Relaxed point defects in SiTeSe (Cc)

Each is one defect in a periodic cell, named by the atoms that it adds and removes. Nearby atoms may have rearranged, and its site needn't be the most stable one. Unless it was free, the lattice is the bulk crystal's, which may come from another functional.

One Se vacancy (Se15Si16Te16, charge +2), loosely relaxed in r2SCAN+rVV10:
47
Lattice="-8.5492 8.7331 -0.0235 -8.5492 -8.7331 -0.0235 8.0861 0 9.5191" pbc="T T T"
Si -8.568 1.142 0.039
Si -4.325 -3.233 0.105
Te -2.318 1.017 0.92
Se -6.55 1.21 1.139
Se -10.833 -3.163 1.192
Se -2.316 -3.207 1.189
Te -10.799 1.014 1.232
Te -6.39 5.429 1.151
Te -6.54 -3.259 1.388
Si -2.199 -1.162 2.214
Si -6.464 3.182 2.302
Si -10.86 -1.199 2.389
Se -0.215 -1.117 3.368
Se -4.425 -5.779 3.526
Si -6.344 -4.571 3.507
Te -4.37 -0.957 3.489
Se -4.504 3.18 3.506
Te -8.681 3.388 3.476
Se -8.949 -1.32 3.647
Te -4.534 7.669 3.613
Te -0.097 3.191 3.678
Si -0.175 -3.077 4.6
Si -4.451 1.227 4.7
Si -9.038 -3.318 4.77
Si -4.543 -7.665 4.907
Se -6.897 -3.319 5.779
Te -2.417 -3.166 5.759
Te -6.736 0.997 5.765
Se 1.697 -3.143 5.915
Se -2.388 -7.415 6.029
Se -2.571 1.243 6
Te 1.817 1.034 6.126
Te -2.597 5.415 6.102
Si -6.584 -1.199 6.941
Si -2.351 -5.272 7.037
Si 1.728 -1.238 7.191
Si -2.612 3.175 7.252
Se -0.43 -5.741 8.187
Te -4.591 -5.32 8.188
Se -4.655 -1.231 8.158
Si -1.349 -7.838 8.347
Se 3.676 -1.298 8.377
Te -0.474 -1.096 8.387
Se -0.611 3.122 8.383
Te -8.612 -1.233 8.502
Te -4.839 3.255 8.458
Si -4.649 -3.154 9.441

One Se vacancy (Se15Si16Te16, charge -2), relaxed in r2SCAN+rVV10:
47
Lattice="-8.5492 8.7331 -0.0235 -8.5492 -8.7331 -0.0235 8.0861 0 9.5191" pbc="T T T"
Si -4.322 -3.176 0.034
Si -8.577 1.174 -0.023
Si -8.179 -7.592 0.187
Te -2.141 1.009 1.089
Se -10.907 -3.136 1.184
Se -2.313 -3.139 1.162
Te -10.801 1.052 1.162
Se -6.616 1.224 1.174
Te -6.53 5.41 1.154
Te -6.451 -3.336 1.302
Si -6.372 -5.822 2.145
Si -2.263 -1.133 2.304
Si -10.856 -1.157 2.356
Si -6.532 3.205 2.353
Te -8.66 -5.411 3.414
Te -4.471 -1.022 3.527
Te -13.1 -0.904 3.467
Se -4.57 3.145 3.532
Se -8.931 -1.213 3.586
Se -0.329 -1.195 3.566
Te -8.739 3.338 3.553
Se -4.555 -5.469 3.743
Si -8.789 -3.269 4.675
Si -4.507 1.169 4.733
Si -4.463 -7.45 4.782
Si -0.243 -3.163 4.75
Se -6.806 -3.166 5.831
Te -2.459 -3.342 5.926
Se 1.716 -3.127 5.943
Te -6.728 1.02 5.921
Te 1.805 1.061 5.938
Se -2.544 1.22 5.934
Te -2.467 5.389 5.927
Se -2.562 -7.553 6.059
Si -6.833 -1.228 7.068
Si 1.787 -1.146 7.128
Si -2.542 3.191 7.11
Si -2.409 -5.537 7.176
Te -9.008 -1.037 8.197
Te -4.686 -5.387 8.294
Se -4.865 -1.219 8.286
Se 3.737 -1.221 8.322
Te -0.418 -1.059 8.345
Se -0.584 3.152 8.321
Te -4.755 3.34 8.304
Se -0.516 -5.579 8.392
Si -4.761 -3.18 9.473

One Se vacancy (Se15Si16Te16, charge +1, atomic moments summing to 0.5 μB), loosely relaxed in r2SCAN+rVV10:
47
Lattice="-8.5492 8.7331 -0.0235 -8.5492 -8.7331 -0.0235 8.0861 0 9.5191" pbc="T T T"
Si -4.302 -3.205 -0.006
Si -12.779 -3.144 -0.028
Si -8.513 1.113 0.009
Te -2.411 1.099 1.036
Te -6.523 -3.427 1.143
Se -10.84 -3.201 1.19
Se -2.34 -3.14 1.166
Te -10.738 0.952 1.173
Se -6.539 1.182 1.173
Te -6.429 5.4 1.212
Si -2.305 -1.126 2.256
Si -6.511 3.156 2.347
Si -10.765 -1.235 2.391
Se -4.356 -6.008 3.277
Si -6.15 -4.541 3.376
Se -0.316 -1.124 3.413
Te -4.489 -1 3.509
Te -8.754 3.375 3.477
Te -8.534 -5.429 3.565
Se -8.858 -1.294 3.644
Se -4.574 3.157 3.584
Te -4.431 7.567 3.626
Si -0.242 -3.097 4.622
Si -4.51 1.179 4.748
Si -4.493 -7.705 4.813
Si -8.868 -3.281 4.817
Te -2.51 -3.191 5.75
Se -6.827 -3.17 5.948
Se 1.667 -3.151 5.889
Te -6.755 1.041 5.906
Se -2.549 1.201 5.932
Te 1.839 1.039 5.992
Se -2.43 -7.432 6.107
Te -2.49 5.395 6.062
Si -2.428 -5.275 7.055
Si -6.703 -1.157 7.107
Si 1.77 -1.208 7.115
Si -2.521 3.143 7.171
Te -4.661 -5.296 8.207
Se -0.525 -5.66 8.275
Se 3.739 -1.275 8.257
Se -4.758 -1.156 8.324
Te -0.423 -1.08 8.307
Se -0.553 3.087 8.356
Te -4.732 3.273 8.376
Si -1.418 -7.755 8.505
Te -0.179 7.603 8.673

One Se vacancy (Se15Si16Te16, charge -1, atomic moments summing to 0.6 μB), relaxed in r2SCAN+rVV10:
47
Lattice="-8.5492 8.7331 -0.0235 -8.5492 -8.7331 -0.0235 8.0861 0 9.5191" pbc="T T T"
Si -4.315 -3.193 0.029
Si -8.574 1.155 0.002
Si -8.204 -7.409 0.205
Te -2.089 1.048 1.141
Te -6.524 5.397 1.138
Se -10.89 -3.144 1.179
Se -2.311 -3.141 1.164
Te -10.8 1.045 1.184
Se -6.604 1.205 1.185
Te -6.499 -3.369 1.251
Si -6.65 -5.804 2.095
Si -2.225 -1.143 2.318
Si -6.515 3.198 2.345
Si -10.838 -1.171 2.363
Se -4.693 -5.639 3.492
Te -8.79 -5.39 3.486
Te -4.438 -1.019 3.517
Se -4.55 3.163 3.524
Te -8.724 3.333 3.54
Te -4.517 7.702 3.544
Se -8.888 -1.207 3.571
Se -0.298 -1.214 3.566
Si -4.522 -7.535 4.73
Si -8.753 -3.214 4.72
Si -4.494 1.188 4.714
Si -0.246 -3.185 4.751
Te -2.505 -3.379 5.865
Se -6.774 -3.148 5.881
Te -6.712 1.031 5.903
Te 1.792 1.045 5.945
Se -2.542 1.242 5.93
Se -2.576 -7.543 5.967
Se 1.694 -3.138 5.976
Te -2.389 5.452 6.02
Si -2.453 -5.554 7.135
Si -6.759 -1.188 7.09
Si -2.509 3.203 7.131
Si 1.769 -1.153 7.151
Se -0.521 -5.513 8.341
Te -4.682 -5.408 8.315
Se -4.79 -1.22 8.28
Te -0.444 -1.06 8.34
Te -8.899 -0.919 8.329
Se -0.561 3.129 8.342
Te -4.735 3.332 8.305
Se 3.725 -1.22 8.352
Si -4.746 -3.182 9.476

One Te vacancy (Se16Si16Te15, charge +2), loosely relaxed in r2SCAN+rVV10:
47
Lattice="-8.5492 8.7331 -0.0235 -8.5492 -8.7331 -0.0235 8.0861 0 9.5191" pbc="T T T"
Si -8.562 -7.509 0.01
Si -4.312 -3.23 -0.01
Si -12.846 -3.17 0.081
Se -6.446 1.246 0.931
Se -2.322 -3.14 1.12
Te -6.568 5.414 1.145
Se -6.597 -7.446 1.211
Te -6.542 -3.28 1.177
Te -2.239 1.076 1.188
Se -10.99 -3.334 1.45
Si -6.523 3.173 2.234
Si -2.262 -1.168 2.311
Si -6.535 -5.471 2.389
Te -13.22 -0.687 3.28
Si -11.154 -2.071 3.36
Te -8.775 3.173 3.385
Se -0.294 -1.304 3.49
Te -4.482 -1.059 3.5
Se -4.609 3.118 3.508
Se -4.613 -5.455 3.657
Te -8.698 -5.336 3.662
Se -9.068 -1.164 3.688
Si -0.254 -3.323 4.611
Si -4.548 1.146 4.675
Si -8.581 -3.11 4.829
Si -4.504 -7.402 4.855
Se 1.71 -3.263 5.83
Se -2.546 1.221 5.823
Te -2.42 -3.33 5.892
Te -6.735 1.014 5.91
Te -2.393 5.538 5.88
Se -2.57 -7.531 6.028
Se -6.685 -3.111 6.06
Te 1.689 0.983 6.073
Si -2.624 3.148 7.011
Si -2.427 -5.496 7.133
Si 1.668 -1.384 7.104
Si -6.623 -1.109 7.225
Se -0.474 -5.559 8.307
Te -4.619 -5.352 8.329
Se 3.642 -1.295 8.258
Te -0.533 -0.923 8.274
Te -4.75 3.264 8.32
Te -8.874 -1.013 8.36
Se -0.768 3.318 8.405
Se -4.679 -1.165 8.467
Si 0.453 1.39 8.498

One Te vacancy (Se16Si16Te15, charge -2), loosely relaxed in r2SCAN+rVV10:
47
Lattice="-8.5492 8.7331 -0.0235 -8.5492 -8.7331 -0.0235 8.0861 0 9.5191" pbc="T T T"
Si -8.574 -7.549 -0.017
Si -12.802 -3.226 0.015
Si -8.752 1.382 0.323
Se -6.459 1.345 1.038
Se -6.621 -7.549 1.187
Te -6.5 -3.376 1.168
Se -2.333 -3.128 1.187
Te -2.258 1.059 1.177
Te -6.501 5.423 1.187
Se -10.966 -3.269 1.304
Si -10.748 -0.938 1.955
Si -6.479 3.186 2.327
Si -6.514 -5.572 2.372
Si -2.276 -1.154 2.359
Se -8.818 -1.207 3.403
Te -8.769 3.239 3.426
Se -4.558 -5.681 3.549
Se -0.32 -1.276 3.548
Te -12.9 -1.078 3.521
Te -4.484 -0.988 3.549
Te -8.698 -5.378 3.591
Se -4.601 3.214 3.654
Si -4.545 -7.673 4.74
Si -0.284 -3.284 4.698
Si -8.778 -3.076 4.663
Si -4.487 1.216 4.776
Te -2.494 -3.348 5.893
Se -6.841 -3.118 5.939
Te -2.467 5.426 5.862
Se -2.578 -7.55 5.962
Se 1.584 -3.202 5.994
Te -6.722 1.046 5.951
Te 1.785 0.981 5.981
Se -2.53 1.233 5.955
Si -2.521 -5.554 7.092
Si -6.71 -1.161 7.136
Si -2.337 3.25 7.124
Si 1.616 -1.201 7.224
Se -0.364 3.134 8.172
Se -0.568 -5.583 8.311
Te -4.73 -5.396 8.252
Se 3.694 -1.328 8.253
Se -4.753 -1.233 8.336
Te -8.946 -1.036 8.301
Te -4.507 3.208 8.434
Te -0.487 -0.944 8.556
Si 3.801 -3.253 9.499

One Te vacancy (Se16Si16Te15, charge +1, atomic moments summing to 0.5 μB), relaxed in r2SCAN+rVV10:
47
Lattice="-8.5492 8.7331 -0.0235 -8.5492 -8.7331 -0.0235 8.0861 0 9.5191" pbc="T T T"
Si -8.612 -7.504 -0.003
Si -12.807 -3.209 0.057
Se -6.394 1.234 0.999
Se -2.372 -3.118 1.136
Se -6.651 -7.413 1.198
Te -6.57 -3.254 1.194
Te -2.293 1.093 1.173
Te -6.514 5.391 1.169
Se -10.939 -3.426 1.383
Si -2.292 -1.141 2.316
Si -6.496 3.156 2.27
Si -6.563 -5.45 2.401
Te -12.892 -0.482 2.87
Si -11.057 -2.081 3.251
Te -8.754 3.213 3.408
Se -0.308 -1.256 3.463
Te -4.493 -1.051 3.544
Se -8.962 -1.223 3.642
Se -4.608 3.127 3.596
Se -4.642 -5.449 3.653
Te -0.169 3.369 3.704
Si -0.231 -3.269 4.593
Si -4.528 1.145 4.744
Si -4.491 -7.469 4.752
Si -8.638 -3.14 4.863
Se 1.771 -3.141 5.735
Se -2.526 -7.527 5.92
Te -2.401 -3.318 5.868
Te -6.74 0.992 5.942
Se -2.552 1.19 5.933
Te -2.465 5.485 5.87
Se -6.759 -3.162 6.135
Te 1.763 1.073 6.118
Si -2.444 -5.521 7.061
Si 1.668 -1.303 7.082
Si -2.615 3.147 7.102
Si -6.663 -1.138 7.251
Te -4.638 -5.362 8.248
Se -0.513 -5.564 8.282
Se 3.641 -1.273 8.26
Te -0.505 -0.986 8.339
Te -4.815 3.306 8.301
Te -8.912 -1.026 8.385
Se -4.695 -1.189 8.452
Si 0.433 1.345 8.585
Se -0.955 3.154 8.721
Si 3.733 -3.207 9.503

One Te vacancy (Se16Si16Te15, charge -1, atomic moments summing to 0.6 μB), relaxed in r2SCAN+rVV10:
47
Lattice="-8.5492 8.7331 -0.0235 -8.5492 -8.7331 -0.0235 8.0861 0 9.5191" pbc="T T T"
Si -8.57 -7.541 -0.009
Si -12.785 -3.165 0.021
Si -8.827 1.048 0.299
Se -6.619 -7.532 1.198
Te -6.503 -3.348 1.157
Se -10.852 -3.084 1.209
Se -2.322 -3.145 1.168
Te -2.255 1.05 1.186
Se -6.629 1.2 1.161
Te -6.492 5.398 1.194
Si -10.552 -0.852 2.022
Si -2.285 -1.173 2.348
Si -6.539 3.154 2.332
Si -6.517 -5.544 2.361
Te -12.787 -0.929 3.367
Se -0.334 -1.255 3.549
Se -8.731 -1.195 3.491
Te -4.491 -1.033 3.546
Te -8.779 3.272 3.492
Se -4.573 -5.569 3.565
Te -8.72 -5.376 3.556
Se -4.602 3.158 3.568
Si -4.5 -7.573 4.708
Si -0.286 -3.239 4.719
Si -8.775 -3.13 4.704
Si -4.497 1.182 4.743
Te -2.498 -3.343 5.919
Se 1.656 -3.174 5.928
Te -6.724 1.045 5.929
Te 1.814 1.016 5.923
Se -2.543 1.209 5.938
Te -2.457 5.389 5.918
Se -2.573 -7.522 5.971
Se -6.839 -3.14 5.97
Si -2.509 -5.541 7.131
Si -6.739 -1.154 7.129
Si 1.72 -1.184 7.132
Si -2.444 3.18 7.155
Se -0.545 -5.571 8.322
Te -4.708 -5.378 8.336
Se 3.726 -1.288 8.26
Se -4.782 -1.197 8.333
Te -8.96 -1.025 8.305
Te -0.443 -1.084 8.4
Se -0.572 2.997 8.42
Te -4.661 3.253 8.357
Si 3.803 -3.233 9.492

One Si vacancy (Se16Si15Te16, charge -4), loosely relaxed in r2SCAN+rVV10:
47
Lattice="-8.5492 8.7331 -0.0235 -8.5492 -8.7331 -0.0235 8.0861 0 9.5191" pbc="T T T"
Si -4.285 -3.193 0.016
Si -8.598 1.159 0.001
Te -2.108 0.97 1.025
Se -6.447 -7.475 1.123
Te -10.86 1.014 1.135
Te -6.589 5.429 1.104
Te -6.452 -3.36 1.242
Se -10.946 -3.165 1.222
Se -2.358 -3.142 1.219
Se -6.622 1.23 1.166
Si -6.391 -5.699 2.296
Si -2.347 -1.03 2.261
Si -6.524 3.233 2.336
Si -10.845 -1.183 2.375
Te -8.705 -5.419 3.393
Se -8.876 -1.244 3.544
Se -0.355 -1.238 3.483
Se -4.598 3.133 3.545
Te -4.491 -1.069 3.627
Te -13.031 -0.989 3.582
Te -8.718 3.32 3.562
Se -4.584 -5.494 3.76
Si -8.728 -3.28 4.68
Si -0.305 -3.153 4.722
Si -4.462 -7.498 4.819
Si -4.565 1.145 4.751
Se -6.729 -3.192 5.748
Te -2.537 -3.32 5.819
Se 1.664 -3.142 5.938
Te 1.788 1.026 5.94
Se -2.542 1.253 5.892
Te -2.397 5.427 5.939
Se -2.563 -7.485 6.059
Te -6.714 0.983 6.052
Si -6.849 -1.309 7.137
Si 1.767 -1.182 7.126
Si -2.517 3.212 7.082
Si -2.29 -5.426 7.216
Se -4.766 -1.319 8.196
Te -4.632 -5.408 8.296
Se 3.716 -1.215 8.326
Te -0.443 -1.071 8.349
Se -0.585 3.136 8.341
Te -4.729 3.334 8.268
Se -0.499 -5.539 8.361
Te -8.807 -0.978 8.429
Si -4.781 -3.213 9.456

One Si vacancy (Se16Si15Te16, charge -3, atomic moments summing to 0.6 μB), relaxed in r2SCAN+rVV10:
47
Lattice="-8.5492 8.7331 -0.0235 -8.5492 -8.7331 -0.0235 8.0861 0 9.5191" pbc="T T T"
Si -12.873 -3.214 -0.031
Si -4.293 -3.189 -0.004
Si -8.613 1.169 0.003
Te -1.785 0.847 0.829
Se -14.905 1.247 1.084
Te -6.462 -3.365 1.215
Se -2.365 -3.187 1.22
Se -10.936 -3.129 1.214
Te -10.863 1.051 1.152
Se -6.648 1.221 1.19
Te -6.559 5.407 1.18
Si -2.244 -1.088 2.233
Si -6.398 -5.699 2.269
Si -10.853 -1.15 2.381
Si -6.542 3.204 2.37
Te -8.696 -5.401 3.412
Se -8.874 -1.213 3.537
Se -0.305 -1.249 3.513
Te -4.447 -1.018 3.499
Se -4.572 3.117 3.532
Te -8.741 3.329 3.583
Te -4.49 7.733 3.62
Se -4.627 -5.473 3.757
Si -8.74 -3.243 4.673
Si -4.54 1.143 4.744
Si -4.503 -7.492 4.798
Si -0.304 -3.156 4.766
Se -6.781 -3.115 5.847
Te -2.544 -3.298 5.86
Se -2.554 1.236 5.92
Te -2.425 5.4 5.884
Se -2.6 -7.462 6.03
Se 1.655 -3.152 5.982
Te -6.73 1.035 5.994
Te 1.775 1.029 5.964
Si 1.756 -1.173 7.148
Si -2.498 3.214 7.092
Si -2.318 -5.436 7.209
Si -6.885 -1.198 7.179
Se -0.506 -5.652 8.336
Te -4.635 -5.413 8.339
Se -4.841 -1.271 8.279
Se 3.728 -1.21 8.315
Se -0.559 3.14 8.33
Te -4.716 3.341 8.254
Te -0.456 -1.064 8.362
Te -0.46 7.62 8.403

One interstitial Se atom (Se17Si16Te16, charge -2), loosely relaxed in r2SCAN+rVV10:
49
Lattice="-8.5492 8.7331 -0.0235 -8.5492 -8.7331 -0.0235 8.0861 0 9.5191" pbc="T T T"
Si -4.187 -3.238 0.039
Te -2.456 2.085 0.058
Se -6.497 -7.426 1.111
Se -10.997 -3.158 1.088
Te -10.794 1.062 1.105
Te -6.44 -3.326 1.179
Se -2.222 -3.287 1.237
Se -6.612 1.236 1.204
Te -6.583 5.5 1.437
Se -1.278 0.504 2.138
Si -10.901 -1.183 2.252
Si -6.5 -5.541 2.355
Si -6.516 3.206 2.415
Si -2.142 -1.45 2.647
Se -8.936 -1.191 3.44
Te -8.748 -5.376 3.518
Te -4.458 -1.19 3.544
Te -13.092 -1 3.473
Se -4.466 3.031 3.461
Se -4.591 -5.55 3.625
Te -8.68 3.132 3.681
Se -0.373 -1.558 4.058
Si -4.361 1.044 4.646
Si -8.825 -3.135 4.653
Si -4.454 -7.555 4.757
Si -0.208 -3.54 5.156
Se -6.872 -3.091 5.822
Te -6.584 0.989 5.781
Se -11.015 1.136 5.778
Se -2.45 1.201 5.922
Te -2.474 5.403 5.909
Te 1.854 0.984 5.957
Se 1.889 -3.207 6.112
Te -2.456 -3.567 6.229
Si -6.795 -1.147 7.075
Si -2.46 3.185 7.094
Si 1.884 -1.2 7.207
Si -2.184 -5.785 7.309
Se 0.08 -5.739 7.737
Te 3.242 3.552 8.099
Se -4.894 -1.185 8.341
Te -8.934 -0.981 8.333
Se -0.492 3.159 8.284
Te -4.671 3.299 8.283
Se 3.837 -1.218 8.435
Te -0.362 -1.056 8.362
Si -0.403 -7.34 9.359
Si -4.965 -3.202 9.467
Si -0.455 1.194 9.493

One interstitial Te atom (Se16Si16Te17, charge -2), relaxed in r2SCAN+rVV10:
49
Lattice="-8.5492 8.7331 -0.0235 -8.5492 -8.7331 -0.0235 8.0861 0 9.5191" pbc="T T T"
Si -8.539 1.236 0.015
Si -8.585 -7.463 0.059
Si -12.868 -3.18 0.144
Si -3.918 -3.292 0.198
Se -6.493 -7.414 1.021
Te -6.356 -3.312 1.004
Te -10.814 1.095 1.124
Se -10.893 -3.108 1.323
Se -6.603 1.227 1.26
Te -6.585 5.402 1.304
Te -1.849 1.455 1.723
Se -2.491 -3.76 1.904
Si -6.535 -5.474 2.242
Si -2.39 -1.445 2.259
Si -10.778 -1.061 2.404
Si -6.56 3.183 2.489
Te -8.753 -5.119 3.428
Se -0.467 -1.345 3.508
Te -13.039 -0.992 3.477
Se -4.707 -5.579 3.621
Se -8.821 -0.972 3.608
Te -4.491 -1.001 3.7
Te -8.746 3.087 3.694
Se -4.583 3.191 3.66
Si -0.562 -3.313 4.658
Si -8.583 -2.987 4.748
Si -4.733 -7.55 4.767
Si -4.438 1.19 4.826
Te 1.476 1.101 5.673
Se 1.294 -3.234 5.918
Se -2.402 1.267 5.895
Te -2.288 5.446 5.882
Se -2.811 -7.518 6.048
Te -2.735 -3.359 5.951
Se -6.697 -3.011 6.049
Te -6.617 1.129 6.12
Si 1.543 -1.123 6.826
Se 3.665 -1.611 7.081
Si -2.339 3.237 7.074
Si -2.604 -5.521 7.188
Si -6.731 -1.08 7.283
Se -0.556 -5.593 8.2
Te -4.539 3.379 8.217
Se -0.426 3.202 8.337
Te -0.422 -1.01 8.41
Te -0.484 7.739 8.37
Se -4.787 -1.206 8.498
Te 3.825 3.304 8.556
Te 4.773 -0.783 9.475

One interstitial Te atom (Se16Si16Te17, charge -1, atomic moments summing to 0.5 μB), loosely relaxed in r2SCAN+rVV10:
49
Lattice="-8.5492 8.7331 -0.0235 -8.5492 -8.7331 -0.0235 8.0861 0 9.5191" pbc="T T T"
Si -8.519 -7.369 0.113
Si -12.837 -3.206 0.133
Te -3.259 -0.218 0.138
Te -6.432 -3.247 1.016
Se -6.449 -7.374 1.104
Te -10.82 0.995 1.111
Se -6.637 1.181 1.202
Se -10.876 -3.184 1.343
Te -6.56 5.377 1.267
Se -2.507 -3.622 1.598
Te -1.841 1.65 1.78
Si -6.384 -5.404 2.282
Si -2.515 -1.432 2.251
Si -10.775 -1.142 2.416
Si -6.604 3.142 2.419
Se -0.536 -1.284 3.43
Te -13.018 -1.025 3.548
Se -4.503 -5.583 3.576
Te -8.542 -5.183 3.594
Se -8.814 -1.054 3.613
Te -8.832 3.144 3.564
Se -4.661 3.122 3.645
Te -4.586 -1.084 3.726
Si -0.518 -3.27 4.57
Si -4.611 -7.542 4.754
Si -8.663 -3.004 4.831
Si -4.512 1.133 4.824
Se 1.423 -3.207 5.733
Te 1.634 1.071 5.78
Te -2.64 -3.359 5.932
Se -2.465 1.231 5.873
Te -2.378 5.407 5.9
Se -2.704 -7.542 6.039
Te -6.707 1.071 6.084
Se -6.814 -3.055 6.163
Si 1.569 -1.202 6.838
Si -2.42 3.182 7.082
Si -2.535 -5.529 7.168
Si -6.774 -1.084 7.355
Se 3.67 -1.696 7.455
Se -0.501 -5.539 8.211
Te -4.611 3.271 8.24
Te -0.474 -1.062 8.301
Se -0.488 3.145 8.32
Se -4.775 -1.224 8.488
Te 3.849 3.316 8.472
Te -0.507 7.802 8.504
Si 3.982 -3.217 9.473
Si -0.483 1.163 9.482

One interstitial Si atom (Se16Si17Te16, charge +4), loosely relaxed in r2SCAN+rVV10:
49
Lattice="-8.5492 8.7331 -0.0235 -8.5492 -8.7331 -0.0235 8.0861 0 9.5191" pbc="T T T"
Si -8.637 1.21 0.012
Te -2.179 0.774 0.932
Se -2.254 -3.225 1.132
Se -10.968 -2.971 1.089
Te -6.644 5.559 1.132
Se -6.563 -7.648 1.168
Te -6.52 -3.342 1.159
Te -10.899 1.045 1.177
Se -6.654 1.276 1.186
Si -2.616 3.322 1.761
Si -6.562 -5.611 2.219
Si -6.588 3.309 2.227
Si -2.235 -1.36 2.439
Si -10.859 -1.042 2.531
Te -4.505 -1.033 3.426
Se -4.455 3.206 3.404
Se -8.816 -1.291 3.499
Te -0.359 3.208 3.474
Se -4.75 -5.544 3.606
Se -0.315 -1.193 3.644
Te -8.651 3.341 3.628
Te -4.525 7.696 3.714
Si -8.875 -3.229 4.719
Si -4.367 1.104 4.697
Si -4.579 -7.506 4.819
Si -0.258 -3.161 4.835
Se -6.822 -3.241 5.774
Te -6.668 1.06 5.765
Se -2.449 1.183 5.91
Te -2.521 5.38 5.944
Se -2.581 -7.492 5.978
Te -2.532 -3.307 5.965
Se 1.678 -3.091 6.039
Te 1.799 1.167 6.118
Si -6.744 -1.211 6.877
Si -2.402 -5.521 7.121
Si -2.516 3.155 7.124
Si 1.746 -1.111 7.225
Te -8.968 -1.007 8.035
Se -4.807 -1.22 8.115
Se -0.459 -5.518 8.34
Se 3.763 -1.266 8.339
Se -0.586 3.172 8.345
Te -4.753 3.276 8.257
Te -0.455 -1.04 8.42
Te 4.071 3.225 8.773
Si -0.306 -7.583 9.332
Si -4.933 -3.067 9.422
Si 3.812 -3.258 9.497

One interstitial Si atom (Se16Si17Te16, charge +2), loosely relaxed in r2SCAN+rVV10:
49
Lattice="-8.5492 8.7331 -0.0235 -8.5492 -8.7331 -0.0235 8.0861 0 9.5191" pbc="T T T"
Si -4.146 -3.2 0.009
Si -12.916 -3.172 0.086
Si -4.503 1.042 0.99
Se -14.908 1.213 1.109
Se -10.677 5.513 1.102
Te -6.376 -3.363 1.179
Te -11.035 1.078 1.154
Te -6.664 5.481 1.173
Se -10.959 -3.134 1.262
Te -1.742 1.019 1.447
Se -7.117 1.227 1.463
Si -6.407 -5.565 2.369
Si -2.086 -1.316 2.383
Si -10.899 -1.119 2.394
Si -6.718 3.324 2.411
Se -4.508 2.921 3.085
Te -4.44 -1.021 3.305
Te -8.656 -5.358 3.492
Se -8.887 -1.147 3.51
Se -4.521 -5.583 3.667
Te -4.525 7.683 3.683
Se -0.311 -1.264 3.81
Te -8.765 3.329 3.812
Si -8.736 -3.135 4.665
Si -4.423 1.132 4.651
Si -4.551 -7.558 4.84
Si -0.281 -3.2 5.022
Se -6.743 -3.128 5.814
Se -2.45 1.228 5.788
Te -2.433 5.415 5.84
Te -6.614 1.055 5.868
Te 1.75 1.087 6.025
Se -2.606 -7.576 6.075
Te -2.558 -3.364 6.116
Se 1.703 -3.124 6.177
Si -6.683 -1.193 7.021
Si -2.477 3.202 6.994
Si -2.503 -5.605 7.239
Si 1.753 -1.086 7.266
Te -8.921 -0.989 8.15
Te -4.682 3.391 8.192
Se -4.81 -1.265 8.329
Se -0.572 3.123 8.261
Se -0.5 -5.536 8.368
Te -0.463 -1.089 8.443
Se 3.771 -1.113 8.455
Te 3.779 3.277 8.474
Si -0.186 -7.556 9.406
Si -0.772 1.184 9.443

One interstitial Si atom (Se16Si17Te16, charge +3, atomic moments summing to 0.6 μB), relaxed in r2SCAN+rVV10:
49
Lattice="-8.5492 8.7331 -0.0235 -8.5492 -8.7331 -0.0235 8.0861 0 9.5191" pbc="T T T"
Si -8.625 1.222 0.01
Te -2.207 0.681 0.9
Se -10.935 -2.903 1.076
Te -6.613 5.554 1.142
Se -6.569 -7.625 1.188
Te -6.518 -3.356 1.165
Se -2.294 -3.278 1.164
Te -10.866 1.116 1.198
Se -6.638 1.273 1.176
Si -2.566 3.287 1.689
Si -6.563 3.3 2.235
Si -6.546 -5.601 2.275
Si -2.248 -1.381 2.43
Si -10.863 -1.005 2.496
Te -4.513 -1.052 3.445
Se -4.459 3.185 3.395
Se -8.835 -1.245 3.515
Te -0.284 3.237 3.534
Se -4.693 -5.56 3.614
Se -0.329 -1.217 3.639
Te -8.655 3.336 3.602
Te -4.519 7.705 3.691
Si -8.866 -3.204 4.709
Si -4.383 1.116 4.676
Si -4.574 -7.519 4.829
Si -0.259 -3.184 4.831
Se -6.828 -3.213 5.786
Te -6.676 1.067 5.761
Se -2.461 1.192 5.893
Te -2.518 5.399 5.934
Se -2.581 -7.495 5.993
Te -2.523 -3.321 5.97
Se 1.679 -3.12 6.033
Te 1.788 1.123 6.09
Si -6.731 -1.189 6.895
Si -2.514 3.169 7.099
Si -2.452 -5.527 7.152
Si 1.74 -1.137 7.208
Se -4.795 -1.196 8.125
Te -8.947 -1.024 8.066
Te -4.749 3.267 8.243
Se 3.742 -1.279 8.338
Se -0.583 3.174 8.322
Se -0.531 -5.53 8.42
Te -0.46 -1.023 8.41
Te 3.97 3.287 8.665
Si -0.334 -7.612 9.381
Si -4.884 -3.041 9.442
Si 3.803 -3.273 9.495

One interstitial Si atom (Se16Si17Te16, charge +1, atomic moments summing to 0.5 μB), relaxed in r2SCAN+rVV10:
49
Lattice="-8.5492 8.7331 -0.0235 -8.5492 -8.7331 -0.0235 8.0861 0 9.5191" pbc="T T T"
Si -8.714 1.212 0.018
Si -12.994 -3.136 0.13
Se -10.688 5.53 1.01
Te -6.348 -3.367 1.14
Te -10.962 1.059 1.144
Se -14.885 1.205 1.063
Si -4.601 1.161 1.125
Se -10.987 -3.107 1.24
Te -1.742 0.981 1.313
Te -6.704 5.496 1.256
Se -7.123 1.365 1.689
Si -6.413 -5.576 2.324
Si -2.095 -1.313 2.318
Si -10.873 -1.123 2.408
Si -6.77 3.458 2.786
Se -4.229 2.82 3.02
Te -4.407 -1.054 3.335
Te -8.671 -5.393 3.438
Se -8.861 -1.177 3.517
Se -4.537 -5.586 3.64
Te -9.152 3.415 3.71
Te -4.499 7.695 3.693
Se -0.363 -1.27 3.787
Si -8.704 -3.186 4.635
Si -4.29 1.126 4.623
Si -4.566 -7.543 4.843
Si -0.435 -3.213 5
Se -6.709 -3.121 5.783
Te -6.56 1.075 5.752
Te -2.389 5.337 5.825
Se -2.397 1.147 5.904
Te 1.73 1.049 5.995
Se -2.654 -7.536 6.116
Se 1.601 -3.177 6.093
Te -2.613 -3.282 6.278
Si -6.665 -1.157 6.963
Si -2.41 3.152 7.038
Si 1.77 -1.156 7.195
Si -2.554 -5.571 7.296
Te -8.911 -0.996 8.06
Te -4.65 3.332 8.17
Se 3.811 -1.211 8.282
Se -0.514 3.148 8.329
Se -0.507 -5.552 8.353
Se -4.852 -1.223 8.365
Te -0.379 -1.063 8.501
Te 3.722 3.305 8.531
Si -0.167 -7.593 9.355
Si 3.936 -3.218 9.433
